Relaxed structures from a DFT study of a Si dangling bond (backed by three Si, a centre of the Pb family) near the interface of Si2N2O on Si(001)

They can include metastable forms and reference structures, such as a clean host or a free molecule. Learned potentials proposed many of the starting structures, and made any amorphous part.

A periodic cell (H15N100O50Si322, charge +1), relaxed in HSE06:
487
Lattice="11.5491 11.5491 0 -11.5491 11.5491 0 -0.0578 0.2343 28.0609" pbc="T T T"
O -4.204 7.499 0.093
O 7.342 7.483 0.093
N -0.22 0.228 0.169
N -0.221 11.774 0.167
N -8.042 14.871 0.374
N 3.507 14.872 0.376
Si -2.043 3.912 0.729
Si -5.005 11.497 0.674
Si 6.546 11.498 0.678
Si -2.045 15.46 0.731
Si -5.663 7.636 0.861
Si 5.883 7.631 0.861
Si 1.36 7.758 0.91
Si -10.167 11.878 0.895
Si 1.381 11.877 0.895
Si -6.448 15.24 0.944
Si 5.103 15.24 0.945
Si 1.36 19.308 0.912
Si -1.077 7.805 1.015
Si -1.846 11.649 0.98
Si 9.705 11.651 0.983
Si -1.076 19.353 1.015
Si 2.082 4.015 1.146
Si 2.082 15.564 1.148
Si -9.656 9.802 2.043
Si 1.893 9.802 2.042
Si -1.928 5.866 2.097
Si 5.961 9.647 2.095
Si -5.589 9.65 2.096
Si -5.733 13.354 2.125
Si 5.817 13.356 2.128
Si -1.928 17.414 2.099
Si 5.584 5.712 2.194
Si 5.587 17.263 2.192
Si -2.018 2.061 2.257
Si -1.794 9.68 2.259
Si -2.019 13.607 2.256
Si -1.793 21.229 2.259
Si 1.674 2.08 2.416
Si 1.919 5.976 2.37
Si 1.673 13.628 2.417
Si 1.919 17.525 2.371
Si -7.653 9.757 3.379
Si 3.897 9.757 3.377
Si -3.909 5.812 3.456
Si -7.744 13.46 3.491
Si 3.805 13.46 3.492
Si -3.91 17.361 3.456
Si -0.075 5.772 3.605
Si -3.768 9.618 3.572
Si 7.782 9.618 3.571
Si 0.091 9.746 3.62
Si -3.921 13.536 3.6
Si 7.631 13.539 3.601
Si -0.075 17.321 3.606
Si 0.091 21.294 3.622
Si -0.187 2.039 3.748
Si 3.824 5.929 3.694
Si -0.188 13.588 3.748
Si 3.825 17.479 3.693
Si -3.88 3.937 4.906
Si -3.872 7.704 4.917
Si -0.02 7.763 4.919
Si -7.688 7.897 4.917
Si 3.861 7.898 4.916
Si -7.726 11.589 4.891
Si -3.856 11.577 4.917
Si 3.825 11.589 4.89
Si 7.696 11.579 4.916
Si -7.719 15.427 4.869
Si 3.831 15.428 4.869
Si -3.88 15.484 4.904
Si -3.871 19.253 4.916
Si -0.019 19.312 4.92
Si -0.039 0.072 5.018
Si -0.039 11.622 5.017
Si -0.073 3.944 5.055
Si -0.073 15.492 5.054
Si -2.009 3.935 6.342
Si 1.927 3.891 6.273
Si -1.95 7.748 6.298
Si -5.787 7.8 6.302
Si 1.919 7.784 6.272
Si 5.764 7.802 6.3
Si -9.627 11.616 6.301
Si -5.799 11.604 6.261
Si -1.974 11.592 6.336
Si 1.922 11.618 6.299
Si 5.754 11.609 6.259
Si 9.576 11.592 6.338
Si 1.928 15.441 6.273
Si -5.811 15.482 6.251
Si -2.009 15.483 6.34
Si 5.738 15.484 6.254
Si -1.949 19.297 6.299
Si 1.919 19.332 6.274
Si 1.933 5.825 7.612
Si 5.729 5.839 7.636
Si -5.796 13.554 7.611
Si 5.754 13.557 7.614
Si 1.935 17.373 7.613
Si 5.727 17.389 7.641
Si -1.968 5.84 7.692
Si -5.8 9.716 7.672
Si -1.979 9.673 7.686
Si 1.893 9.695 7.656
Si 5.757 9.721 7.667
Si 9.572 9.672 7.688
Si -9.632 13.543 7.653
Si -1.972 13.542 7.667
Si 1.919 13.544 7.653
Si 9.577 13.542 7.669
Si -1.967 17.388 7.69
Si 1.891 21.243 7.659
Si -0.024 1.998 8.997
Si -3.906 5.831 9.028
Si 0.004 5.798 8.981
Si 3.817 5.816 9.011
Si -7.735 9.704 9.03
Si -0.026 9.686 9.018
Si 3.823 9.716 9.019
Si -0.023 13.546 8.994
Si -7.71 13.566 8.995
Si -3.898 13.55 9.011
Si 3.84 13.573 8.998
Si 7.652 13.553 9.015
Si 0.005 17.346 8.981
Si -3.905 17.381 9.025
Si 3.814 17.365 9.019
Si -0.025 21.236 9.023
Si -3.899 9.715 9.053
Si 7.654 9.718 9.056
Si -0.003 7.719 10.319
Si 3.816 7.754 10.327
Si 0 19.265 10.323
Si -0.024 0.09 10.363
Si -0.014 3.897 10.397
Si -3.914 7.761 10.36
Si 7.639 7.759 10.359
Si -0.023 11.638 10.358
Si -7.725 11.668 10.367
Si -3.899 11.662 10.403
Si 3.831 11.674 10.366
Si 7.654 11.665 10.409
Si -3.897 15.449 10.407
Si -0.011 15.445 10.396
Si 7.654 15.449 10.414
Si -7.744 15.452 10.413
Si 3.807 15.455 10.424
Si 3.808 19.292 10.351
Si -1.943 7.723 11.633
Si -1.938 19.275 11.635
Si -5.837 7.725 11.712
Si 5.713 7.734 11.701
Si 1.91 7.755 11.689
Si -1.942 11.642 11.716
Si -9.648 11.706 11.725
Si 1.905 11.707 11.719
Si 9.609 11.654 11.726
Si 1.892 19.292 11.719
Si -1.945 3.891 11.762
Si 1.885 3.895 11.813
Si -5.832 11.669 11.766
Si 5.721 11.679 11.772
Si -5.825 15.428 11.782
Si -1.945 15.434 11.753
Si 1.88 15.442 11.824
Si 5.727 15.431 11.793
Si -1.928 9.649 12.944
Si 1.903 9.737 12.947
Si -1.927 21.202 12.945
Si -9.652 9.734 12.961
Si -5.858 9.675 12.991
Si 5.688 9.679 12.987
Si -1.984 5.858 13.058
Si 1.906 5.869 13.11
Si -5.838 17.368 13.096
Si -1.984 17.398 13.052
Si 5.737 17.366 13.115
Si -1.902 13.52 13.159
Si 9.648 13.529 13.178
Si -5.851 13.555 13.239
Si 1.899 17.397 13.155
Si -9.672 13.541 13.26
Si 1.885 13.537 13.261
Si 5.713 13.56 13.255
Si -3.882 9.544 14.205
Si 7.665 9.557 14.198
Si -7.781 9.695 14.339
Si 3.765 9.697 14.336
Si -0.001 9.815 14.269
Si -0.01 21.371 14.284
Si -0.067 5.99 14.388
Si -3.893 17.361 14.432
Si -0.109 17.532 14.44
Si -3.883 5.783 14.466
Si 3.832 5.804 14.505
Si -3.83 13.465 14.489
Si 7.725 13.494 14.525
Si 3.847 17.348 14.519
Si -0.042 2.04 14.69
Si -7.772 13.529 14.702
Si -0.05 13.546 14.674
Si 3.783 13.529 14.708
Si -3.895 11.368 15.596
Si 7.655 11.373 15.595
Si -3.947 7.756 15.733
Si 3.762 7.805 15.717
Si 7.57 7.761 15.719
Si -0.025 7.996 15.665
Si 3.776 19.354 15.723
Si -0.029 19.546 15.685
Si -0.013 4.191 15.849
Si -3.82 15.433 15.831
Si -3.747 3.897 15.896
Si -7.757 11.438 15.907
Si 3.793 11.436 15.909
Si -0.103 11.472 15.938
Si -0.005 15.659 15.897
Si -0.108 23.042 15.944
Si 3.78 4.002 16.072
Si 3.803 15.547 16.085
Si -1.993 8.239 16.909
Si -5.71 10.687 16.892
Si 5.842 10.693 16.896
Si -2.024 19.778 16.884
Si 1.845 7.864 17.085
Si -5.894 8.174 17.06
Si 5.632 8.187 17.057
Si -1.924 16.15 17.127
Si 1.859 19.416 17.09
Si -2.173 11.139 17.155
Si 9.37 11.126 17.16
Si -5.695 15.225 17.224
Si 5.892 15.213 17.236
Si -1.834 4.438 17.308
Si 1.784 4.643 17.326
Si -9.717 11.107 17.265
Si 1.835 11.099 17.267
Si 1.81 16.188 17.35
N 1.682 6.301 18.027
N 1.908 9.443 17.982
N -2.443 9.614 18.042
N 9.1 9.579 18.035
O 9.296 12.547 18.011
O -2.22 12.596 17.979
N 1.681 17.848 18.03
N 1.908 20.994 17.981
N -5.459 13.751 18.237
H -1.515 3.367 18.271
N 6.09 13.741 18.265
O -6.224 7.255 18.42
O 5.329 7.263 18.418
O 1.496 3.495 18.48
Si -1.779 6.599 18.461
O 1.489 15.043 18.497
Si -1.777 18.146 18.5
N -9.604 12.208 18.61
N 1.946 12.205 18.61
N -5.235 16.248 18.599
N 6.31 16.236 18.626
Si 6.161 12.045 18.732
Si -5.393 12.052 18.713
N -3.286 7.179 19.084
N -3.284 18.719 19.089
Si 1.74 2.21 19.425
Si 5.506 5.978 19.415
Si 1.742 13.748 19.432
Si 5.505 17.523 19.422
Si -3.239 8.871 19.471
Si 8.303 8.868 19.477
Si -2.677 13.01 19.467
Si 8.857 13.006 19.492
Si -4.88 14.816 19.471
Si 6.649 14.808 19.509
N -0.526 7.041 19.645
N -6.682 11.22 19.597
N 4.867 11.211 19.606
N -0.524 18.589 19.643
Si 1.118 6.551 19.686
Si 1.665 9.449 19.688
Si -8.224 11.894 19.713
Si 3.326 11.887 19.717
Si 1.129 18.102 19.691
Si 1.667 21.003 19.687
H -3.646 6.703 19.905
O -4.72 9.413 19.925
O 6.821 9.394 19.926
N 7.503 12.027 19.877
N -4.042 12.054 19.852
N -3.25 14.597 19.891
H -3.651 18.246 19.91
N 4.125 5.128 19.992
O 0.091 9.649 20.031
N -8.162 13.603 19.961
N 3.384 13.597 19.968
N 8.25 14.563 19.966
N 4.111 16.679 19.992
O 0.088 21.194 20.025
N 2.113 7.903 20.337
N 2.112 19.456 20.337
O -1.409 12.721 20.429
O 10.133 12.72 20.445
N -9.014 10.624 20.608
N 2.535 10.62 20.61
Si -0.697 8.399 20.72
Si -6.025 10.025 20.749
Si -7.405 14.961 20.659
Si 4.127 14.961 20.663
Si -0.698 19.955 20.726
N 1.357 5.303 20.778
O -5.283 6.479 20.825
Si 5.52 10.017 20.757
O -5.804 14.667 20.813
O 5.717 14.671 20.844
N 1.347 16.858 20.786
O -5.271 18.029 20.816
N 0.821 2.487 20.938
N -2.312 8.809 20.932
N 0.824 14.033 20.939
N -2.315 20.351 20.934
Si 3.012 5.47 21.236
Si 3.007 17.021 21.243
N -6.811 8.602 21.429
N 4.736 8.593 21.432
Si -0.693 2.067 21.591
Si -4.046 11.903 21.572
Si 7.499 11.889 21.596
Si -0.69 13.612 21.583
Si -3.085 14.829 21.633
Si -3.105 3.262 21.681
O -1.496 3.492 21.78
Si 1.359 3.894 21.792
Si 3.083 8.131 21.804
O -1.479 15.05 21.753
Si 1.351 15.444 21.797
Si 3.089 19.686 21.804
N 3.079 3.878 21.872
N 3.067 15.429 21.877
N 6.031 11.142 21.994
N -5.514 11.161 21.977
H -3.844 4.435 22.124
Si 5.911 7.449 22.103
Si -5.637 7.456 22.105
H -3.827 16.01 22.053
O -0.032 8.181 22.186
O -0.033 19.728 22.187
Si -9.119 10.78 22.285
Si 2.426 10.775 22.287
N -2.836 10.993 22.328
N 8.716 10.979 22.341
N -3.489 13.341 22.444
N 3.074 6.581 22.505
Si -2.861 9.307 22.473
Si 8.688 9.297 22.482
N 8.049 13.319 22.486
N 3.076 18.135 22.508
N -4.375 8.484 22.735
N 7.175 8.473 22.735
O -7.925 11.726 22.724
O 3.618 11.719 22.734
O -10.459 11.44 22.838
O 1.085 11.439 22.836
N -8.96 9.256 22.985
N 2.587 9.252 22.986
N -0.789 1.421 23.21
Si -6.408 11.887 23.22
Si 5.136 11.876 23.23
N -0.791 12.978 23.203
N 0.807 4.263 23.431
Si -2.406 12.281 23.393
Si 9.147 12.268 23.408
N -6.382 13.598 23.382
N 5.166 13.586 23.392
H -5.506 14.099 23.424
H 6.042 14.087 23.42
N 0.805 15.81 23.436
N -6.161 6.397 23.469
N 5.388 6.388 23.463
H -4.748 8.806 23.627
H 6.794 8.805 23.621
Si -0.458 8.075 23.747
Si -0.456 19.618 23.751
Si 0.819 1.094 23.891
O -3.602 6.057 23.872
N -1.814 9.14 23.904
Si 0.818 12.643 23.888
O -3.601 17.592 23.864
N -1.814 20.678 23.912
Si 3.779 5.979 23.988
N -1.022 6.502 23.953
N -9.352 13.692 23.961
N 2.198 13.689 23.963
Si 3.781 17.53 23.991
N -1.022 18.045 23.951
Si -7.682 14.164 24.303
Si 3.869 14.161 24.308
N 3.492 4.325 24.443
Si -0.235 5.1 24.419
N 3.494 15.873 24.442
Si -0.233 16.647 24.426
Si -5.02 5.982 24.623
Si 2.185 9.351 24.643
Si -5.019 17.528 24.617
Si 2.185 20.9 24.642
Si 1.887 3.698 24.684
Si 1.889 15.244 24.685
Si -2.343 5.943 24.836
N 0.871 8.21 24.845
N -6.134 11.37 24.814
N 5.412 11.362 24.826
Si -2.345 17.486 24.832
N 0.875 19.754 24.842
H -9.8 10.684 24.935
H 1.755 10.687 24.932
N -3.02 11.591 24.893
N 8.533 11.579 24.907
N -1.674 4.358 25.027
N -1.673 15.903 25.027
H -6.342 10.429 25.121
H 5.198 10.425 25.138
Si 9.213 10.045 25.28
Si -2.342 10.054 25.268
O -5.002 16.042 25.26
O 6.548 16.043 25.26
N 3.207 6.804 25.397
O -10.982 12.266 25.449
O 0.561 12.266 25.445
N 3.209 18.35 25.402
O -8.112 9.307 25.744
O 3.435 9.308 25.749
O -5.111 7.143 25.766
O 6.44 7.143 25.756
N 0.701 5.508 25.854
Si 1.513 6.978 25.867
N 0.697 17.059 25.861
Si 1.515 18.526 25.871
N -7.422 13.631 25.969
N 4.128 13.631 25.974
O -3.463 9.205 26.097
O 8.095 9.198 26.111
Si -6.125 12.537 26.069
Si 5.424 12.536 26.073
N -4.68 13.516 26.142
N 6.871 13.514 26.144
O -2.641 6.694 26.246
O -2.644 18.234 26.242
N 1.639 3.233 26.345
O -1.141 10.502 26.275
N -1.751 13.296 26.331
N 9.799 13.295 26.33
N 1.64 14.783 26.346
O -1.13 22.046 26.279
Si -3.287 12.541 26.37
Si 8.263 12.539 26.374
Si -1.782 3.44 26.456
Si -0.572 12.032 26.542
Si 10.98 12.032 26.544
Si -1.783 14.988 26.459
Si -3.848 7.726 26.6
Si -4.667 15.178 26.616
Si 6.883 15.177 26.615
Si -3.849 19.266 26.601
Si 3.538 7.951 26.652
Si 3.54 19.502 26.653
Si -8.604 13.978 27.154
Si 2.946 13.979 27.156
Si 0.806 4.414 27.26
Si 0.806 15.962 27.263
N -3.169 3.884 27.378
N 1.979 7.66 27.39
N -3.171 15.433 27.38
N 1.98 19.213 27.391
O -6.095 11.677 27.459
O 5.454 11.68 27.466
O -5.753 15.769 27.612
O 5.797 15.766 27.612
N -0.755 3.995 27.701
O -6.848 8.022 27.737
O 4.701 8.017 27.735
H -1.541 8.175 27.665
N -0.756 15.542 27.704
H -1.54 19.716 27.665
O -9.14 12.56 27.798
O 2.407 12.561 27.798
N -3.406 11.846 28.004
N 8.145 11.847 28.009

A periodic cell (H15N100O50Si322, net moment 1 μB), relaxed in HSE06:
487
Lattice="11.5491 11.5491 0 -11.5491 11.5491 0 -0.0578 0.2343 28.0609" pbc="T T T"
O -4.205 7.493 0.094
O 7.341 7.488 0.095
N -0.221 0.227 0.167
N -0.222 11.774 0.167
N -8.043 14.872 0.372
N 3.507 14.873 0.374
Si -2.043 3.911 0.73
Si -5.006 11.497 0.674
Si 6.544 11.499 0.677
Si -2.044 15.459 0.731
Si -5.665 7.634 0.861
Si 5.882 7.633 0.862
Si 1.36 7.759 0.911
Si -10.168 11.878 0.894
Si 1.38 11.878 0.895
Si -6.448 15.24 0.944
Si 5.102 15.241 0.944
Si 1.361 19.309 0.911
Si -1.076 7.805 1.016
Si -1.846 11.65 0.981
Si 9.705 11.65 0.982
Si -1.075 19.353 1.015
Si 2.081 4.016 1.145
Si 2.082 15.565 1.147
Si -9.656 9.803 2.043
Si 1.893 9.803 2.042
Si -1.927 5.865 2.098
Si -5.589 9.649 2.095
Si 5.96 9.649 2.096
Si -5.733 13.355 2.126
Si 5.817 13.357 2.127
Si -1.927 17.415 2.098
Si 5.585 5.713 2.194
Si 5.586 17.263 2.194
Si -2.017 2.06 2.256
Si -1.793 9.681 2.259
Si -2.018 13.608 2.257
Si -1.792 21.229 2.259
Si 1.674 2.081 2.415
Si 1.92 5.976 2.37
Si 1.674 13.63 2.416
Si 1.92 17.526 2.37
Si -7.653 9.758 3.379
Si 3.896 9.759 3.379
Si -3.909 5.813 3.456
Si -7.744 13.461 3.492
Si 3.806 13.462 3.493
Si -3.909 17.362 3.456
Si -0.074 5.773 3.606
Si -3.768 9.619 3.571
Si 7.782 9.619 3.571
Si 0.091 9.747 3.621
Si -3.92 13.539 3.6
Si 7.631 13.54 3.6
Si -0.074 17.323 3.606
Si 0.092 21.296 3.621
Si -0.186 2.04 3.748
Si 3.824 5.93 3.695
Si -0.187 13.59 3.748
Si 3.825 17.48 3.695
Si -3.878 3.938 4.906
Si -3.87 7.706 4.917
Si -0.019 7.764 4.92
Si -7.687 7.899 4.918
Si 3.862 7.899 4.918
Si -7.724 11.591 4.891
Si -3.853 11.579 4.915
Si 3.826 11.591 4.891
Si 7.697 11.58 4.915
Si -7.718 15.429 4.87
Si 3.832 15.43 4.871
Si -3.879 15.486 4.905
Si -3.869 19.255 4.917
Si -0.018 19.313 4.921
Si -0.037 0.074 5.017
Si -0.038 11.624 5.016
Si -0.072 3.944 5.055
Si -0.072 15.494 5.055
Si -2.007 3.936 6.342
Si 1.928 3.892 6.274
Si -1.949 7.75 6.299
Si -5.785 7.802 6.303
Si 1.92 7.786 6.274
Si 5.765 7.803 6.302
Si -9.626 11.618 6.301
Si -5.795 11.608 6.259
Si -1.973 11.594 6.337
Si 1.922 11.621 6.299
Si 5.755 11.609 6.259
Si 9.577 11.594 6.337
Si 1.929 15.443 6.275
Si -5.809 15.484 6.252
Si -2.007 15.485 6.342
Si 5.74 15.485 6.253
Si -1.948 19.299 6.3
Si 1.921 19.334 6.275
Si 1.935 5.826 7.613
Si 5.732 5.841 7.638
Si -5.792 13.557 7.612
Si 5.757 13.558 7.613
Si 1.936 17.375 7.615
Si 5.73 17.39 7.64
Si -1.966 5.841 7.692
Si -5.793 9.722 7.669
Si -1.977 9.675 7.687
Si 1.893 9.699 7.657
Si 5.759 9.723 7.667
Si 9.574 9.675 7.688
Si -9.63 13.544 7.654
Si -1.97 13.543 7.669
Si 1.92 13.545 7.655
Si 9.578 13.543 7.669
Si -1.965 17.39 7.693
Si 1.894 21.245 7.66
Si -0.022 1.999 8.998
Si -3.904 5.833 9.029
Si 0.006 5.799 8.983
Si 3.818 5.818 9.013
Si -7.727 9.712 9.025
Si -0.025 9.69 9.021
Si 3.822 9.719 9.017
Si -0.022 13.549 8.998
Si -7.707 13.57 8.995
Si -3.896 13.554 9.015
Si 3.844 13.573 8.997
Si 7.654 13.553 9.016
Si 0.007 17.348 8.985
Si -3.903 17.382 9.029
Si 3.818 17.367 9.018
Si -0.024 21.237 9.024
Si -3.896 9.72 9.056
Si 7.655 9.719 9.057
Si 0 7.721 10.321
Si 3.817 7.759 10.325
Si 0.001 19.268 10.325
Si 3.816 19.301 10.34
Si -0.022 0.091 10.365
Si -0.011 3.898 10.399
Si -3.91 7.764 10.36
Si 7.643 7.762 10.362
Si -0.022 11.642 10.364
Si -7.719 11.673 10.368
Si -3.894 11.666 10.409
Si 3.832 11.676 10.369
Si 7.656 11.666 10.41
Si -0.01 15.447 10.401
Si -7.739 15.453 10.415
Si -3.892 15.451 10.414
Si 3.811 15.454 10.42
Si 7.657 15.45 10.414
Si -1.94 7.726 11.635
Si -1.936 19.271 11.641
Si -5.833 7.728 11.71
Si 5.711 7.734 11.698
Si 1.913 7.758 11.69
Si -9.643 11.708 11.724
Si -1.939 11.653 11.727
Si 1.907 11.714 11.723
Si 9.61 11.652 11.728
Si 1.907 19.299 11.705
Si -1.942 3.891 11.763
Si 1.889 3.897 11.814
Si -5.827 11.677 11.772
Si 5.724 11.678 11.774
Si -5.823 15.433 11.787
Si -1.942 15.44 11.765
Si 1.888 15.446 11.819
Si 5.729 15.432 11.792
Si -1.926 9.653 12.945
Si 1.905 9.741 12.949
Si -1.926 21.2 12.948
Si -9.649 9.737 12.956
Si -5.856 9.679 12.99
Si 5.693 9.677 12.988
Si -1.98 5.859 13.058
Si 1.913 5.871 13.111
Si -5.821 17.375 13.098
Si -1.979 17.403 13.066
Si 1.905 17.41 13.131
Si 5.739 17.368 13.113
Si -1.898 1.979 13.177
Si -1.899 13.528 13.178
Si -5.837 13.561 13.249
Si -9.667 13.542 13.26
Si 1.881 13.544 13.266
Si 5.714 13.561 13.254
Si -3.881 9.549 14.205
Si 7.666 9.543 14.205
Si -7.781 9.695 14.338
Si 3.769 9.697 14.336
Si 0 9.821 14.274
Si -0.005 21.364 14.283
Si -0.062 5.99 14.387
Si -3.894 17.339 14.447
Si -0.075 17.511 14.423
Si -3.88 5.782 14.464
Si 3.843 5.804 14.502
Si -3.827 13.493 14.519
Si 7.726 13.491 14.524
Si 3.845 17.349 14.508
Si -0.039 2.035 14.689
Si -7.766 13.533 14.703
Si 3.784 13.533 14.706
Si -0.042 13.58 14.696
Si -3.891 11.375 15.592
Si 7.656 11.368 15.59
Si -3.949 7.755 15.729
Si 3.771 7.805 15.717
Si -0.023 7.997 15.664
Si -3.954 19.298 15.729
Si 3.772 19.352 15.72
Si -0.028 19.533 15.671
Si -0.007 4.188 15.847
Si -3.743 3.895 15.896
Si -7.755 11.438 15.906
Si 3.795 11.439 15.908
Si -0.105 11.485 15.937
Si -3.764 15.457 15.873
Si -0.038 15.701 15.902
Si -0.111 23.036 15.941
Si 3.796 4.004 16.075
Si 3.798 15.551 16.082
Si -1.994 8.235 16.905
Si -5.706 10.688 16.89
Si 5.843 10.688 16.893
Si -2.001 19.768 16.909
Si 1.851 7.864 17.081
Si -5.897 8.174 17.055
Si 5.649 8.177 17.053
Si 1.849 19.41 17.084
Si -2.175 11.133 17.156
Si 9.365 11.121 17.161
Si -5.667 15.219 17.215
Si 5.888 15.215 17.227
Si -1.827 4.433 17.307
Si 1.793 4.641 17.321
Si -9.72 11.101 17.261
Si 1.831 11.101 17.262
Si -1.897 15.991 17.301
Si 1.789 16.184 17.332
N 1.684 6.301 18.024
N 1.908 9.443 17.981
N -2.444 9.604 18.041
N 9.098 9.591 18.041
O -2.229 12.575 17.992
O 9.288 12.551 18.003
N 1.683 17.847 18.028
N 1.906 20.991 17.98
N -5.457 13.745 18.245
H -1.502 3.365 18.275
N 6.084 13.741 18.26
O -6.224 7.256 18.418
O 5.324 7.26 18.418
O 1.496 3.495 18.478
Si -1.779 6.595 18.456
O 1.502 15.044 18.497
Si -1.789 18.128 18.468
N -9.607 12.206 18.606
N 1.943 12.204 18.61
N -5.242 16.24 18.609
N 6.306 16.235 18.622
Si -5.389 12.049 18.716
Si 6.157 12.044 18.725
N -3.285 7.172 19.083
N -3.29 18.713 19.093
Si 1.737 2.206 19.419
Si 5.506 5.975 19.413
Si 1.737 13.75 19.428
Si 5.502 17.522 19.418
Si -3.241 8.865 19.468
Si 8.304 8.859 19.472
Si -2.684 13.014 19.471
Si 8.851 13.006 19.484
Si -4.892 14.812 19.483
Si 6.642 14.807 19.503
N -0.526 7.041 19.64
N -6.683 11.218 19.599
N 4.864 11.211 19.604
N -0.532 18.585 19.642
Si 1.118 6.551 19.679
Si 1.665 9.449 19.686
Si -8.226 11.891 19.708
Si 3.323 11.887 19.714
Si 1.115 18.099 19.682
Si 1.664 20.998 19.684
H -3.644 6.694 19.903
O -4.723 9.403 19.925
O 6.822 9.396 19.929
N -4.042 12.043 19.86
N 7.497 12.031 19.874
N -3.278 14.581 19.931
H -3.648 18.241 19.917
N 4.116 5.129 19.991
O 0.09 9.648 20.033
N -8.17 13.6 19.962
N 3.378 13.595 19.973
N 8.245 14.564 19.961
N 4.109 16.679 19.994
O 0.088 21.193 20.032
N 2.112 7.903 20.336
N 2.11 19.452 20.336
O -1.419 12.722 20.439
O 10.125 12.721 20.441
N -9.014 10.621 20.605
N 2.533 10.619 20.611
Si -0.698 8.397 20.716
Si -6.027 10.021 20.746
Si -7.417 14.962 20.654
Si 4.121 14.962 20.661
Si -0.7 19.943 20.717
N 1.351 5.307 20.778
O -5.284 6.476 20.823
Si 5.521 10.017 20.751
O -5.822 14.666 20.824
O 5.712 14.669 20.842
N 1.344 16.859 20.785
O -5.284 18.023 20.823
N 0.814 2.489 20.933
N -2.313 8.803 20.932
N 0.817 14.035 20.941
N -2.315 20.349 20.934
Si 3.007 5.47 21.235
Si 3.001 17.023 21.239
N -6.814 8.599 21.43
N 4.734 8.595 21.433
Si -0.699 2.067 21.585
Si -4.047 11.896 21.577
Si 7.496 11.889 21.59
Si -0.697 13.616 21.587
Si -3.11 3.261 21.674
Si -3.1 14.819 21.656
O -1.5 3.493 21.777
Si 1.352 3.896 21.786
Si 3.083 8.131 21.801
O -1.493 15.046 21.774
Si 1.347 15.447 21.791
Si 3.084 19.682 21.799
N 3.07 3.877 21.871
N 3.063 15.43 21.877
N 6.029 11.142 21.992
N -5.515 11.15 21.982
H -3.849 4.434 22.12
Si -5.64 7.453 22.101
Si 5.909 7.45 22.102
H -3.842 15.993 22.093
O -0.034 8.177 22.185
O -0.035 19.725 22.185
Si -9.121 10.776 22.28
Si 2.425 10.773 22.285
N -2.837 10.985 22.334
N 8.712 10.98 22.34
N 3.073 6.581 22.506
Si -2.862 9.3 22.472
Si 8.687 9.296 22.476
N -3.498 13.328 22.466
N 8.045 13.319 22.483
N 3.072 18.134 22.508
N -4.377 8.478 22.734
N 7.173 8.474 22.736
O -7.928 11.719 22.732
O 3.616 11.715 22.742
O -10.462 11.437 22.835
O 1.084 11.435 22.84
N 2.584 9.25 22.986
N -8.963 9.253 22.982
N -0.792 1.421 23.206
Si -6.409 11.879 23.22
Si 5.136 11.874 23.229
N -0.793 12.973 23.207
N 0.805 4.26 23.432
Si -2.408 12.273 23.398
Si 9.143 12.268 23.404
N -6.382 13.59 23.387
N 5.167 13.584 23.393
H -5.508 14.094 23.409
H 6.042 14.086 23.408
N 0.803 15.81 23.438
N -6.163 6.394 23.468
N 5.386 6.391 23.467
H -4.757 8.812 23.619
H 6.789 8.812 23.617
Si -0.458 8.071 23.745
Si -0.457 19.619 23.746
Si 0.816 1.091 23.886
O -3.602 6.053 23.871
N -1.816 9.133 23.906
Si 0.815 12.641 23.888
O -3.603 17.599 23.871
N -1.816 20.679 23.911
Si 3.777 5.978 23.987
N -1.022 6.497 23.953
N -9.353 13.686 23.961
N 2.197 13.686 23.964
Si 3.778 17.528 23.988
N -1.023 18.046 23.956
Si -7.682 14.16 24.301
Si 3.868 14.16 24.305
N 3.492 4.322 24.441
Si -0.235 5.097 24.421
N 3.493 15.871 24.442
Si -0.235 16.647 24.427
Si -5.021 5.981 24.62
Si 2.183 9.349 24.641
Si -5.022 17.529 24.62
Si 2.185 20.899 24.638
Si 1.887 3.692 24.678
Si 1.888 15.241 24.68
Si -2.344 5.94 24.836
N 0.87 8.207 24.844
N -6.134 11.364 24.818
N 5.413 11.361 24.826
Si -2.345 17.488 24.836
N 0.873 19.756 24.842
H -9.796 10.684 24.933
H 1.751 10.683 24.936
N -3.019 11.584 24.9
N 8.532 11.579 24.906
N -1.674 4.356 25.028
N -1.675 15.904 25.03
H -6.347 10.426 25.127
H 5.2 10.424 25.138
Si -2.34 10.048 25.271
Si 9.211 10.044 25.276
O -5.002 16.042 25.261
O 6.548 16.043 25.26
N 3.205 6.799 25.399
O -10.986 12.263 25.445
O 0.563 12.265 25.447
N 3.206 18.347 25.402
O -8.111 9.304 25.741
O 3.435 9.305 25.745
O -5.111 7.14 25.765
O 6.437 7.141 25.764
N 0.694 5.511 25.859
Si 1.511 6.977 25.868
N 0.691 17.064 25.865
Si 1.512 18.528 25.87
N -7.422 13.63 25.969
N 4.127 13.631 25.973
O -3.459 9.201 26.104
O 8.092 9.198 26.111
Si -6.125 12.536 26.067
Si 5.424 12.537 26.071
N -4.68 13.515 26.144
N 6.87 13.514 26.145
O -2.642 6.689 26.246
O -2.645 18.235 26.248
N 1.639 3.234 26.342
O -1.137 10.498 26.276
N -1.752 13.293 26.332
N 9.798 13.293 26.331
N 1.639 14.786 26.344
O -1.134 22.045 26.28
Si -3.288 12.538 26.37
Si 8.262 12.537 26.373
Si -1.782 3.438 26.457
Si -0.572 12.03 26.542
Si 10.978 12.03 26.541
Si -1.783 14.986 26.459
Si -3.849 7.721 26.601
Si -4.667 15.177 26.616
Si 6.883 15.177 26.615
Si -3.85 19.267 26.603
Si 3.537 7.949 26.651
Si 3.539 19.5 26.65
Si -8.604 13.979 27.151
Si 2.945 13.981 27.154
Si 0.805 4.414 27.259
Si 0.804 15.964 27.262
N -3.17 3.883 27.379
N 1.978 7.661 27.39
N -3.171 15.432 27.381
N 1.98 19.214 27.391
O -6.095 11.678 27.461
O 5.453 11.681 27.465
O -5.753 15.768 27.613
O 5.797 15.768 27.612
N -0.755 3.992 27.702
O -6.849 8.02 27.735
O 4.698 8.018 27.736
H -1.539 8.171 27.665
N -0.756 15.539 27.705
H -1.54 19.719 27.665
O -9.141 12.562 27.796
O 2.406 12.563 27.797
N -3.406 11.845 28.006
N 8.144 11.846 28.008
